Relaxed crystal structures

KHgP (P63/mmc), relaxed in PBE:
{"group": "P6_3/mmc", "cell": {"a": 4.438, "c": 10.163}, "sites": [["K", "2a", 0, 0, 0], ["Hg", "2c", "1/3", "2/3", 0.25], ["P", "2d", "1/3", "2/3", 0.75]]}

SrIr2P2 (P3221), relaxed in PBE:
{"group": "P3_221", "cell": {"a": 6.772, "c": 7.14}, "sites": [["Sr", "3a", 0.6011, 0, "2/3"], ["Ir", "3a", 0.1297, 0, "2/3"], ["Ir", "3b", 0.5099, 0, "1/6"], ["P", "6c", 0.3391, 0.1229, 0.3757]]}
